Relaxed point defects in Ag2In2GeS6 (Cc)

Each is one defect in a periodic cell, named by the atoms that it adds and removes. Nearby atoms may have rearranged, and its site needn't be the most stable one. Unless it was free, the lattice is the bulk crystal's, which may come from another functional.

One interstitial Ge atom (Ag12Ge7In12S36, charge +1, atomic moments summing to 0.6 μB), loosely relaxed in r2SCAN:
67
Lattice="4.1211 0 -11.6035 -12.3392 0 -0.0079 -6.1696 10.8844 -0.0039" pbc="T T T"
In -10.153 4.013 -11.606
Ag -2.028 4.287 -11.598
Ag -8.224 7.9 -11.567
S -5.957 1.847 -11.06
S 0.252 5.451 -10.97
S -5.961 9.099 -11.018
S 2.362 1.868 -10.32
S -3.847 5.64 -10.312
S -9.979 9.302 -10.232
Ag -0.177 1.529 -9.934
Ag -6.364 5.265 -9.901
Ag -12.498 8.874 -9.948
Ge -5.798 1.814 -8.868
Ge -11.979 5.274 -8.793
Ge -5.812 8.976 -8.815
S -9.799 5.118 -8.286
S -3.698 1.901 -8.241
In -2.997 6.581 -8.16
S -3.698 9.004 -8.154
S -7.077 0.131 -8.146
In -9.062 2.56 -8.118
S -0.822 3.57 -8.077
S -7.057 7.289 -8.052
In -9.172 10.366 -8.106
S -6.795 3.585 -7.996
S -12.881 7.167 -8.014
S -6.723 10.818 -7.958
Ge -9.404 6.548 -6.363
S -3.819 5.511 -6.074
S -10.045 1.775 -5.974
S -10.177 9.538 -5.984
In -5.947 6.757 -5.88
Ag -4.026 2.956 -5.816
In 0.138 3.048 -5.807
Ag -4.121 10.118 -5.779
In -12.332 10.782 -5.828
Ag -11.771 7.319 -5.601
S -1.848 1.687 -5.182
S -7.788 5.106 -5.21
S -14.047 9.054 -5.209
S -5.912 8.817 -4.473
S -5.908 1.867 -4.367
S -12.157 5.098 -4.376
Ag -8.422 9.333 -4.133
Ag -8.488 2.006 -3.958
Ag -2.301 5.543 -3.991
Ge -1.733 1.862 -2.981
Ge -7.905 5.493 -2.979
Ge -14.035 9.16 -2.991
S -11.954 1.806 -2.379
S -5.793 5.466 -2.363
S -9.056 7.28 -2.436
In -5.068 0.724 -2.296
S -2.918 3.586 -2.267
In -5.059 7.884 -2.313
S -11.944 9.172 -2.327
S -15.244 10.871 -2.316
In -11.276 4.229 -2.211
S -14.981 7.327 -2.177
S -2.679 0.06 -2.11
S -8.844 3.727 -2.042
S -5.971 1.755 -0.22
S -12.175 5.355 -0.196
S -5.966 8.925 -0.247
In -8.144 7.715 -0.105
In -8.094 0.468 -0.043
Ag -12.277 0.551 -0.05

One interstitial In atom (Ag12Ge6In13S36, charge +3), loosely relaxed in r2SCAN:
67
Lattice="4.1211 0 -11.6035 -12.3392 0 -0.0079 -6.1696 10.8844 -0.0039" pbc="T T T"
In -4.126 0.305 -11.58
Ag -3.398 3.775 -11.585
Ag -8.287 8.001 -11.595
Ag 1.687 0.065 -11.36
S -5.856 1.995 -10.958
S -5.883 8.927 -11.024
S -0.122 4.916 -10.888
S 2.256 2.153 -10.223
S -10.053 9.192 -10.187
S -4.012 5.666 -10.119
Ag -12.625 8.941 -9.858
In -0.339 2.154 -9.847
Ag -6.547 5.478 -9.657
Ge -12.064 5.372 -8.763
Ge -5.813 9.056 -8.829
Ge -5.836 1.794 -8.746
S -9.926 5.423 -8.253
S -0.611 0.118 -8.186
S -7.033 0.057 -8.121
S -3.729 1.787 -8.122
S -3.745 9.113 -8.12
In -9.217 10.237 -8.064
In -3.056 6.684 -8.048
S -12.964 7.215 -7.981
S -7.156 7.518 -7.993
In -9.171 3.034 -7.941
S -6.779 3.616 -7.89
S -0.899 3.677 -7.878
S -10.08 1.857 -5.98
S -3.932 5.615 -5.993
S -10.1 9.172 -6.022
Ag -10.181 6.605 -5.856
Ag -4.091 3.081 -5.796
In -6.042 6.932 -5.813
In -12.251 10.447 -5.839
Ag -4.079 10.195 -5.741
In 0.168 3.115 -5.582
S -1.869 1.793 -5.177
S -7.904 5.412 -5.192
S -14.172 9.023 -5.163
S -5.92 1.701 -4.518
S -12.049 5.343 -4.497
S -5.931 8.997 -4.428
Ag -8.417 2.031 -4.058
Ag -2.24 5.751 -4.086
Ag -8.47 9.208 -4.078
Ge -1.801 2.027 -2.997
Ge -7.964 5.653 -3.016
Ge -14.102 9.19 -2.966
In -5.162 0.726 -2.388
S -9.106 0.066 -2.296
S -2.746 0.141 -2.262
S -12.042 2.064 -2.343
S -3.024 3.736 -2.345
In -11.29 4.509 -2.272
S -9.269 7.302 -2.346
In -5.084 8.091 -2.28
S -12.008 9.203 -2.294
S -8.895 3.777 -2.226
S -15.056 7.379 -2.101
S -6.086 5.797 -1.868
S -6.072 1.71 -0.195
S -12.186 5.461 -0.153
In -7.953 7.479 -0.195
S -6.028 9.104 -0.192
Ag -12.061 0.754 -0.068
In -14.339 4.293 -0.142

One interstitial In atom (Ag12Ge6In13S36, charge +1), relaxed in r2SCAN:
67
Lattice="4.1211 0 -11.6035 -12.3392 0 -0.0079 -6.1696 10.8844 -0.0039" pbc="T T T"
Ag -1.997 4.391 -11.59
Ag -8.121 8.965 -11.543
S -6.134 2.007 -10.974
S 0.391 5.395 -10.956
S -5.757 9.26 -10.899
S 2.274 1.766 -10.253
S -10.174 9.689 -10.257
S -3.842 5.574 -10.242
In -9.364 6.827 -10.136
Ag -0.293 1.443 -9.889
Ag -6.398 5.064 -9.949
Ag -12.62 8.842 -9.799
Ge -5.926 1.745 -8.78
Ge -12.091 5.198 -8.756
Ge -5.834 8.921 -8.72
S -3.822 1.901 -8.17
S -0.962 3.482 -8.161
In -9.237 2.694 -8.099
In -3.068 6.519 -8.056
S -6.932 7.107 -8.119
S -3.742 8.94 -8.051
S -13.255 10.867 -8.125
S -12.967 7.074 -7.964
In -9.266 10.401 -8.018
S -6.908 3.515 -7.886
S -10.054 5.123 -7.898
S -6.815 10.723 -7.867
S -10.179 1.736 -6.019
S -10.154 9.175 -6.044
In 0.034 3.049 -5.884
S -3.895 5.509 -5.94
Ag -4.173 3.016 -5.795
In -6.066 6.719 -5.768
In -12.322 10.407 -5.829
Ag -10.327 6.669 -5.655
Ag -4.137 10.116 -5.682
S -1.951 1.692 -5.252
S -8.073 5.39 -5.162
S -14.197 8.937 -5.156
S -5.959 1.652 -4.535
S -12.082 5.119 -4.503
S -5.966 8.828 -4.43
Ag -8.48 2.04 -4.179
Ag -2.219 5.631 -3.97
Ag -8.529 9.161 -4.035
Ge -1.784 1.781 -3.064
Ge -7.928 5.49 -2.962
Ge -14.101 9.158 -2.958
S -12.007 1.646 -2.483
S -9.113 0.037 -2.356
In -5.139 0.772 -2.363
S -2.935 3.539 -2.361
In -11.266 4.05 -2.404
S -5.803 5.452 -2.367
S -11.967 9.189 -2.411
S -9.118 7.204 -2.254
In -5.1 7.878 -2.292
S -2.771 0.027 -2.154
S -8.83 3.623 -2.159
S -15.015 7.339 -2.073
S -5.98 1.833 -0.262
S -12.157 5.064 -0.326
S -5.97 8.909 -0.204
Ag -12.338 0.556 -0.067
In -8.25 0.821 -0.142
In -14.279 3.765 -0.109
In -8.118 7.65 -0.009

One interstitial In atom (Ag12Ge6In13S36, charge +2, atomic moments summing to 0.7 μB), loosely relaxed in r2SCAN:
67
Lattice="4.1211 0 -11.6035 -12.3392 0 -0.0079 -6.1696 10.8844 -0.0039" pbc="T T T"
Ag -3.209 3.847 -11.567
Ag 1.542 0.263 -11.258
S -5.854 1.992 -10.976
S -5.911 9.01 -10.987
S -0.012 5.248 -10.947
S -9.754 2.237 -10.261
S -10.08 9.175 -10.224
S -3.95 5.7 -10.141
Ag -12.641 8.854 -9.879
In -0.366 1.924 -9.8
Ag -6.495 5.377 -9.748
Ge -5.818 1.78 -8.772
Ge -12.031 5.401 -8.793
Ge -5.843 9.011 -8.776
S -7.021 0.04 -8.157
S -9.914 5.453 -8.185
S -3.71 1.743 -8.14
S -3.757 9.099 -8.114
In -9.275 10.178 -8.073
In -9.112 3.074 -7.95
In -3.032 6.685 -8.017
S -7.107 7.375 -8.031
S -6.843 10.851 -7.969
S -6.701 3.61 -7.872
S -0.894 3.712 -7.933
S -12.948 7.215 -7.923
S -10.086 1.92 -5.99
S -3.925 5.594 -5.978
S -10.131 9.163 -5.996
In -12.285 10.434 -5.869
Ag -4.086 3.051 -5.809
Ag -10.222 6.611 -5.803
In -6.048 6.895 -5.803
Ag -4.117 10.275 -5.75
In 0.143 3.188 -5.655
S -1.86 1.821 -5.168
S -7.936 5.417 -5.168
S -14.219 9.029 -5.204
S -5.959 1.692 -4.569
S -12.071 5.357 -4.456
S -5.927 8.977 -4.442
Ag -8.458 9.239 -4.078
Ag -8.452 2.02 -4.013
Ag -2.268 5.711 -4.048
Ge -1.803 2.024 -2.98
Ge -7.96 5.641 -2.987
Ge -14.132 9.171 -3.008
In -5.211 0.725 -2.432
S -12.028 9.186 -2.363
S -9.198 0.003 -2.343
S -12.039 2.012 -2.34
S -3 3.734 -2.295
In -11.309 4.446 -2.263
S -9.228 7.327 -2.327
In -5.087 8.072 -2.279
S -2.781 0.153 -2.241
S -8.9 3.778 -2.188
S -15.056 7.371 -2.102
S -6.037 5.752 -1.923
S -6.188 1.652 -0.309
S -12.158 5.502 -0.185
In -7.995 7.577 -0.154
S -6.026 9.12 -0.21
In -14.321 4.312 -0.077
In -8.29 0.288 -0.04
Ag -12.113 0.757 -0.01
Ag -12.387 8.043 -0.036

S in place of one Ag atom (Ag11Ge6In12S37, charge +1), loosely relaxed in r2SCAN:
66
Lattice="4.1211 0 -11.6035 -12.3392 0 -0.0079 -6.1696 10.8844 -0.0039" pbc="T T T"
In -4.011 7.726 -11.566
Ag -2.039 4.261 -11.547
S -8.214 0.075 -11.35
S -6.519 1.271 -11.118
S -5.892 9.205 -10.972
S 0.136 5.569 -10.914
S 2.238 2.127 -10.301
S -9.908 9.136 -10.26
S -3.827 5.643 -10.244
Ag -6.373 5.265 -9.857
Ag -0.237 1.662 -9.838
Ag -12.288 8.755 -9.511
Ge -6.098 1.527 -8.851
Ge -5.859 9 -8.767
Ge -12.061 5.315 -8.72
S -3.903 1.676 -8.634
S -9.924 5.456 -8.188
In -9.324 3.028 -8.134
S -6.843 3.448 -8.076
S -7.034 7.241 -8.131
S -3.759 9 -8.126
In -9.2 10.212 -8.1
S -0.831 3.556 -8.023
In -3.066 6.583 -8.042
S -13.281 10.703 -7.991
S -6.801 10.817 -7.911
S -12.994 7.078 -7.749
Ag -4.196 2.954 -6.086
S -10.055 1.935 -6.034
S -3.986 5.504 -6.008
S -10.06 9.201 -6
Ag -10.27 6.648 -5.831
In -6.108 6.807 -5.831
Ag -4.057 10.3 -5.803
In -12.224 10.41 -5.727
In 0.096 3.1 -5.638
S -2.031 1.813 -5.265
S -8.043 5.414 -5.151
S -14.193 9.021 -5.138
S -5.913 1.68 -4.491
S -12.089 5.368 -4.529
S -5.868 8.927 -4.491
Ag -2.279 5.721 -4.099
Ag -8.391 9.422 -4.066
Ag -8.449 2.109 -4.04
Ge -1.8 1.981 -3.064
Ge -7.912 5.574 -2.95
Ge -14.065 9.195 -2.954
S -11.946 2.025 -2.831
In -11.319 4.415 -2.366
In -5.032 7.933 -2.387
S -9.082 0.051 -2.276
In -5.07 0.772 -2.321
S -2.926 3.735 -2.342
S -5.811 5.546 -2.289
S -8.959 7.403 -2.287
S -11.959 9.22 -2.319
S -2.664 0.18 -2.103
S -8.907 3.785 -2.088
S -14.982 7.366 -2.096
S -6.007 1.757 -0.211
S -12.151 5.357 -0.228
In -8.011 0.299 -0.03
In -14.37 4.201 -0.042
Ag -12.185 7.874 -0.025
S -5.694 8.861 -0.016

S in place of one Ge atom (Ag12Ge5In12S37, charge +2), loosely relaxed in r2SCAN:
66
Lattice="4.1211 0 -11.6035 -12.3392 0 -0.0079 -6.1696 10.8844 -0.0039" pbc="T T T"
Ag -2.064 4.351 -11.589
S 0.2 5.53 -10.973
S -5.993 9.14 -11.01
S -6.013 1.717 -10.79
S 2.282 1.989 -10.333
S -3.854 5.665 -10.26
S -10.027 9.182 -10.3
Ag -12.56 8.593 -10.025
Ag -0.24 1.575 -9.867
Ag -6.371 5.287 -9.781
S -5.868 1.613 -8.758
Ge -12.025 5.344 -8.786
Ge -5.864 8.979 -8.818
In -9.368 2.904 -8.154
S -9.895 5.35 -8.17
S -3.761 9.057 -8.164
S -3.958 1.713 -8.108
S -0.832 3.585 -8.101
In -3.037 6.635 -8.104
S -7.035 7.231 -8.111
In -9.2 10.002 -8.114
S -13.021 10.866 -8.143
S -6.762 3.323 -8.036
S -12.942 7.18 -7.913
S -6.859 10.784 -7.946
S -10.082 1.898 -6.016
S -3.915 5.568 -6.031
S -10.065 9.096 -5.983
In 0.095 3.171 -5.799
Ag -10.259 6.54 -5.778
In -6.077 6.799 -5.805
Ag -4.197 10.26 -5.811
Ag -4.011 3.065 -5.686
In -12.144 10.396 -5.626
S -1.847 1.738 -5.192
S -7.999 5.344 -5.197
S -14.223 9.132 -5.221
S -5.871 1.7 -4.463
S -12.085 5.269 -4.471
S -5.918 8.901 -4.475
Ag -8.419 2.083 -4.061
Ag -2.275 5.693 -4.054
Ag -8.43 9.282 -3.997
Ge -1.755 1.927 -2.982
Ge -7.916 5.527 -2.987
Ge -14.124 9.226 -3.007
S -11.973 1.903 -2.369
S -5.808 5.516 -2.356
S -12.005 9.238 -2.4
S -9.124 0.083 -2.284
In -5.091 0.781 -2.26
S -2.935 3.672 -2.332
In -11.267 4.347 -2.299
S -9.114 7.266 -2.34
In -5.114 7.94 -2.313
S -2.696 0.124 -2.102
S -8.864 3.72 -2.103
S -15.025 7.396 -2.149
S -6.031 1.796 -0.181
S -12.143 5.332 -0.185
S -6.015 9.007 -0.244
In -8.055 0.37 -0.056
Ag -12.428 0.661 -0.126
In -14.327 4.126 -0.058
In -8.168 7.732 -0.058
Ag -12.3 7.864 -0.071

S in place of one Ge atom (Ag12Ge5In12S37, charge +1, atomic moments summing to 0.7 μB), loosely relaxed in r2SCAN:
66
Lattice="4.1211 0 -11.6035 -12.3392 0 -0.0079 -6.1696 10.8844 -0.0039" pbc="T T T"
Ag -2.102 4.322 -11.579
S 0.161 5.536 -10.97
S -5.957 9.196 -11.004
S -5.946 1.664 -10.767
S -3.904 5.671 -10.277
S -9.951 9.124 -10.324
S 2.323 2.079 -10.232
Ag -12.496 8.461 -10.165
Ag -0.207 1.628 -9.87
Ag -6.439 5.173 -9.787
Ge -12.083 5.364 -8.773
Ge -5.852 9.03 -8.807
S -5.782 1.453 -8.726
S -3.826 1.603 -8.189
S -9.973 5.477 -8.172
S -3.751 9.066 -8.166
S -12.73 10.521 -8.239
In -9.218 3.084 -8.081
S -0.889 3.604 -8.105
In -3.104 6.625 -8.114
S -7.059 7.298 -8.131
In -9.179 9.947 -8.099
S -6.851 10.824 -7.952
S -13.026 7.192 -7.934
S -6.84 3.67 -7.817
S -10.099 1.946 -6.033
S -3.956 5.548 -6.041
S -10.014 9.064 -5.936
Ag -4.099 3.01 -5.816
In 0.075 3.168 -5.821
Ag -10.292 6.528 -5.76
In -6.121 6.786 -5.841
Ag -4.179 10.311 -5.829
In -12.143 10.318 -5.673
S -1.876 1.772 -5.172
S -8.033 5.356 -5.161
S -14.249 9.111 -5.213
S -5.898 1.641 -4.51
S -12.118 5.259 -4.466
S -5.904 8.894 -4.508
Ag -8.445 2.084 -4.076
Ag -2.318 5.692 -4.072
Ag -8.384 9.303 -3.97
Ge -1.764 1.942 -2.966
Ge -7.939 5.544 -2.96
Ge -14.128 9.212 -3.006
S -11.998 9.202 -2.434
S -9.095 0.079 -2.276
In -5.118 0.752 -2.295
S -11.99 1.889 -2.331
S -2.932 3.69 -2.305
In -11.292 4.325 -2.303
S -5.83 5.521 -2.338
S -9.124 7.288 -2.315
In -5.134 7.942 -2.34
S -15.049 7.389 -2.15
S -2.713 0.137 -2.098
S -8.881 3.721 -2.1
S -6.016 9.037 -0.278
S -6.01 1.773 -0.2
S -12.146 5.364 -0.208
Ag -12.232 7.892 -0.083
In -8.046 0.349 -0.025
Ag -12.413 0.724 -0.018
In -14.325 4.152 -0.028
In -8.158 7.756 -0.044

S in place of one In atom (Ag12Ge6In11S37, charge +1), relaxed in r2SCAN:
66
Lattice="4.1211 0 -11.6035 -12.3392 0 -0.0079 -6.1696 10.8844 -0.0039" pbc="T T T"
Ag -1.944 4.369 -11.585
Ag -8.252 7.932 -11.477
S -5.879 1.547 -11.129
S 0.241 5.586 -10.951
S -5.947 9.128 -10.957
S 2.24 2.014 -10.323
S -3.808 5.642 -10.27
S -10.109 8.909 -10.141
Ag -6.344 5.295 -9.954
Ag -0.34 1.473 -9.948
Ag -12.601 8.694 -9.848
Ge -5.785 1.559 -8.789
Ge -12.018 5.337 -8.761
Ge -5.838 8.947 -8.759
S -3.709 1.628 -8.181
In -9.243 2.919 -8.17
S -6.785 3.443 -8.226
S -0.83 3.559 -8.156
S -9.901 5.349 -8.147
In -3.046 6.552 -8.068
S -7.011 7.191 -8.109
S -3.742 8.981 -8.092
In -9.228 10.029 -8.143
S -13.192 10.776 -8.111
S -6.83 10.749 -7.936
S -12.978 7.109 -7.823
S -10.089 1.905 -6.059
S -3.923 5.492 -5.991
S -10.105 9.125 -5.97
In 0.089 3.182 -5.86
Ag -4.039 2.945 -5.833
Ag -10.281 6.597 -5.789
In -6.071 6.753 -5.821
Ag -4.246 10.276 -5.808
In -12.215 10.437 -5.792
S -1.812 1.736 -5.183
S -8.029 5.354 -5.179
S -14.288 9.275 -5.015
S -5.869 1.68 -4.486
S -12.09 5.261 -4.491
S -5.949 8.874 -4.477
Ag -8.311 2.449 -4.353
Ag -2.277 5.726 -4.019
Ag -8.466 9.327 -4.034
Ge -1.74 1.944 -2.991
Ge -7.921 5.548 -2.972
Ge -14.016 9.214 -2.841
S -5.8 5.511 -2.38
S -11.987 1.886 -2.307
S -2.898 3.706 -2.335
In -11.274 4.313 -2.332
S -9.084 7.292 -2.309
In -5.165 7.931 -2.311
In -5.113 0.824 -2.249
S -8.861 3.71 -2.155
S -11.94 9.234 -2.225
S -2.708 0.145 -2.119
S -15.06 7.436 -2.078
S -8.999 0.19 -2.04
S -12.15 5.392 -0.265
S -5.997 1.922 -0.232
S -5.984 8.98 -0.199
S -8.346 0.45 -0.096
Ag -0.315 0.555 -0.06
In -14.311 4.148 -0.048
In -8.147 7.722 -0.019

Ag in place of one S atom (Ag13Ge6In12S35, charge +1), relaxed in r2SCAN:
66
Lattice="4.1211 0 -11.6035 -12.3392 0 -0.0079 -6.1696 10.8844 -0.0039" pbc="T T T"
In -4.052 0.408 -11.592
Ag -8.062 0.732 -11.557
Ag -2.18 4.241 -11.592
S 0.094 5.446 -11.005
S -5.992 9.143 -11.005
S -5.854 1.927 -10.882
S 2.34 1.98 -10.298
S -3.925 5.664 -10.279
S -10.055 9.122 -10.304
Ag -6.384 4.851 -10.16
Ag -0.162 1.465 -10.042
Ag -12.619 8.865 -9.803
Ge -12.107 5.34 -8.824
Ge -5.86 9.097 -8.81
Ge -5.445 1.977 -8.639
Ag -3.133 2.83 -8.282
S -10.012 5.366 -8.169
S -6.585 0.087 -8.126
In -9.183 2.941 -8.139
S -0.76 3.444 -8.128
In -3.161 6.675 -8.135
S -7.127 7.369 -8.102
S -3.775 9.113 -8.147
In -8.993 9.29 -8.065
S -6.827 3.647 -7.953
S -7 10.83 -8.014
S -13.068 7.113 -7.922
S -4.022 5.614 -6.052
S -10.065 1.877 -6.034
S -10.068 8.995 -5.881
Ag -10.355 6.463 -5.752
In -6.186 6.847 -5.768
In -12.165 10.407 -5.825
In 0.092 3.026 -5.747
Ag -4.09 10.246 -5.736
Ag -4.15 3.163 -5.517
S -1.974 1.736 -5.206
S -8.054 5.356 -5.178
S -14.168 9.055 -5.221
S -12.171 5.183 -4.503
S -5.893 1.622 -4.45
S -5.898 8.926 -4.439
Ag -2.35 5.646 -4.085
Ag -8.442 2.014 -4.026
Ag -8.405 9.283 -3.966
Ge -1.807 1.886 -2.987
Ge -7.963 5.542 -2.977
Ge -14.102 9.159 -3.014
S -12.01 1.85 -2.447
S -11.988 9.122 -2.399
S -9.104 0 -2.285
In -5.126 0.658 -2.28
S -2.969 3.638 -2.326
In -11.326 4.277 -2.333
S -5.856 5.529 -2.34
S -9.135 7.283 -2.31
In -5.11 7.947 -2.262
S -15.041 7.334 -2.166
S -2.71 0.093 -2.066
S -8.903 3.725 -2.123
S -12.238 5.36 -0.289
S -6.044 1.715 -0.223
S -5.997 9.029 -0.198
In -8.147 7.767 -0.062
Ag -12.348 7.913 -0.055
In -14.378 4.081 -0.034

Ag in place of one S atom (Ag13Ge6In12S35, charge +3), loosely relaxed in r2SCAN:
66
Lattice="4.1211 0 -11.6035 -12.3392 0 -0.0079 -6.1696 10.8844 -0.0039" pbc="T T T"
In -4.107 0.517 -11.545
Ag -8.242 0.712 -11.523
In -10.192 4.075 -11.498
Ag -1.991 4.268 -11.474
S -6.146 8.938 -11.063
S -6.011 1.95 -10.932
S 0.202 5.528 -10.923
S -3.903 5.628 -10.355
S -10.058 9.239 -10.321
S 2.262 1.965 -10.167
Ag -12.553 8.81 -10.114
Ag -6.391 5.119 -9.776
Ag -0.273 1.763 -9.658
Ge -5.929 9.009 -8.828
Ge -5.902 1.665 -8.739
Ge -12 5.357 -8.739
In -3.127 6.682 -8.275
S -3.797 9.089 -8.32
S -13.331 10.795 -8.272
S -3.787 1.619 -8.159
S -9.897 5.369 -8.158
S -7.078 7.237 -8.188
In -9.212 10.095 -8.144
In -9.204 2.931 -8.045
S -0.959 3.728 -8.002
S -13.025 7.259 -8.044
S -6.842 10.787 -7.911
S -6.793 3.466 -7.814
In -12.39 9.399 -6.479
Ag -3.559 3.307 -6.252
S -10.237 1.825 -6.076
S -3.968 5.716 -6.114
S -10.055 8.943 -6.095
Ag -4.307 10.191 -5.959
In -6.224 6.845 -5.886
In 0.017 3.144 -5.741
Ag -10.119 6.373 -5.746
S -7.896 5.174 -5.166
S -1.943 1.728 -5.101
S -14.395 9.051 -5.135
Ag -14.267 6.442 -4.625
S -12.033 5.273 -4.467
S -5.986 8.896 -4.518
Ag -8.519 9.155 -4.093
Ag -9.349 2.052 -3.814
Ag -4.013 4.776 -3.711
Ge -7.939 5.477 -2.993
Ge -1.766 1.826 -2.894
Ge -14.086 9.224 -2.916
S -11.95 9.082 -2.475
S -9.194 7.196 -2.398
S -11.995 1.983 -2.307
In -5.09 8.069 -2.332
In -11.282 4.424 -2.222
S -5.878 5.626 -2.193
S -15.045 7.334 -2.177
S -15.347 10.868 -2.219
S -8.593 10.743 -2.083
S -3.148 3.274 -1.983
S -8.868 3.719 -2.017
In -4.681 0.04 -1.16
S -6.063 9.047 -0.276
In -8.152 7.7 -0.168
Ag -12.676 7.786 -0.18
S -6.032 1.708 -0.058
S -12.197 5.342 -0.121

Ag in place of one S atom (Ag13Ge6In12S35, charge -1), relaxed in r2SCAN:
66
Lattice="4.1211 0 -11.6035 -12.3392 0 -0.0079 -6.1696 10.8844 -0.0039" pbc="T T T"
In -4.12 0.397 -11.596
In -10.221 4.056 -11.609
Ag -8.308 7.927 -11.591
Ag -8.099 0.63 -11.536
S -5.945 1.937 -10.965
S 0.137 5.427 -11.006
S -5.988 9.084 -10.994
S 2.293 1.922 -10.323
S -3.886 5.585 -10.316
S -9.98 9.262 -10.233
Ag -6.451 5.177 -9.999
Ag -0.252 1.374 -9.936
Ag -12.5 8.986 -9.741
Ge -12.109 5.322 -8.814
Ge -5.793 8.976 -8.79
Ge -5.563 2.114 -8.701
S -3.635 8.975 -8.281
Ag -3.143 2.48 -8.182
S -6.915 7.188 -8.159
S -6.744 0.214 -8.109
In -9.263 2.832 -8.14
S -0.86 3.46 -8.128
S -10.033 5.266 -8.136
In -3.125 6.545 -8.145
S -7.003 3.709 -7.963
S -13.055 7.121 -7.964
In -9.251 10.61 -8
S -6.611 10.751 -7.856
S -10.088 1.802 -6.009
S -3.95 5.559 -6.005
S -10.067 9.051 -6.004
Ag -4.154 10.125 -5.883
In -12.155 10.373 -5.868
In 0.091 3.018 -5.808
Ag -10.293 6.567 -5.786
In -6.149 6.784 -5.835
Ag -4.202 3.131 -5.477
S -1.971 1.739 -5.202
S -8.043 5.333 -5.172
S -14.183 9.049 -5.235
S -12.09 5.152 -4.517
S -5.939 8.863 -4.464
S -5.913 1.591 -4.435
Ag -8.452 2.045 -4.051
Ag -2.246 5.642 -4.073
Ag -8.509 9.286 -4.052
Ge -1.8 1.883 -2.982
Ge -7.95 5.544 -2.983
Ge -14.108 9.172 -3.034
S -12.012 1.831 -2.41
S -12.01 9.103 -2.37
S -9.114 0.017 -2.327
In -5.138 0.629 -2.266
S -2.938 3.646 -2.31
In -11.308 4.247 -2.315
S -5.842 5.501 -2.349
S -9.1 7.287 -2.3
In -5.126 7.928 -2.291
S -15.048 7.342 -2.187
S -2.713 0.079 -2.083
S -8.882 3.726 -2.114
S -12.235 5.369 -0.297
S -6.049 1.684 -0.207
S -5.956 8.964 -0.185
Ag -6.236 4.201 -0.018
In -8.129 7.734 -0.02

Ag in place of one S atom (Ag13Ge6In12S35, charge -3), relaxed in r2SCAN:
66
Lattice="4.1211 0 -11.6035 -12.3392 0 -0.0079 -6.1696 10.8844 -0.0039" pbc="T T T"
S -1.837 1.846 -11.59
In -10.236 4.037 -11.606
Ag -8.148 7.796 -11.572
Ag -8.262 0.722 -11.55
Ag -2.05 4.308 -11.461
S -5.87 1.706 -11.158
S 0.262 5.589 -11.01
S -5.923 9.127 -10.913
S -3.907 5.681 -10.328
S 2.28 1.998 -10.179
S -9.951 9.129 -10.25
Ag -12.499 8.839 -9.962
Ag -6.411 5.194 -9.916
Ag -0.253 1.675 -9.624
Ge -5.893 1.616 -8.969
Ge -12.065 5.378 -8.814
Ge -5.802 8.879 -8.717
S -3.745 1.668 -8.376
S -13.175 10.747 -8.294
S -1.21 3.853 -8.237
S -6.876 3.437 -8.115
S -9.955 5.321 -8.149
In -2.938 6.281 -8.088
S -7.043 7.156 -8.075
In -9.178 10.147 -8.116
S -12.954 7.22 -7.968
S -3.732 8.772 -8.011
S -6.744 10.706 -7.858
In -9.395 2.818 -7.817
In 0.362 2.921 -6.173
S -3.975 5.245 -6.052
S -10.019 9.105 -6.066
Ag -4.255 2.473 -5.897
Ag -10.469 6.651 -5.902
In -12.028 10.855 -5.913
In -6.01 6.676 -5.83
Ag -3.711 10.104 -5.752
S -9.18 1.641 -5.583
S -1.858 1.876 -5.28
S -7.892 5.178 -5.108
S -13.741 8.998 -5.141
Ag -6.774 2.368 -4.923
S -12.046 5.145 -4.582
S -5.799 8.815 -4.549
Ag -2.205 5.599 -4.249
Ag -8.328 9.456 -4.174
Ag -8.711 1.898 -3.08
Ge -1.852 1.898 -3.083
Ge -14.034 9.156 -2.987
Ge -7.927 5.609 -2.936
In -5.386 1.668 -2.561
S -3.046 0.221 -2.364
In -11.408 4.289 -2.387
S -9.035 7.451 -2.423
S -12.103 1.86 -2.343
S -2.922 3.704 -2.322
S -14.961 7.24 -2.298
In -5.005 8.007 -2.315
S -5.843 5.588 -2.231
S -15.585 10.572 -2.209
S -12.253 9.704 -1.854
S -8.983 3.992 -1.82
S -12.216 5.315 -0.252
S -5.993 9.032 -0.255
In -7.889 0.274 -0.144
In -8.127 7.77 -0.084
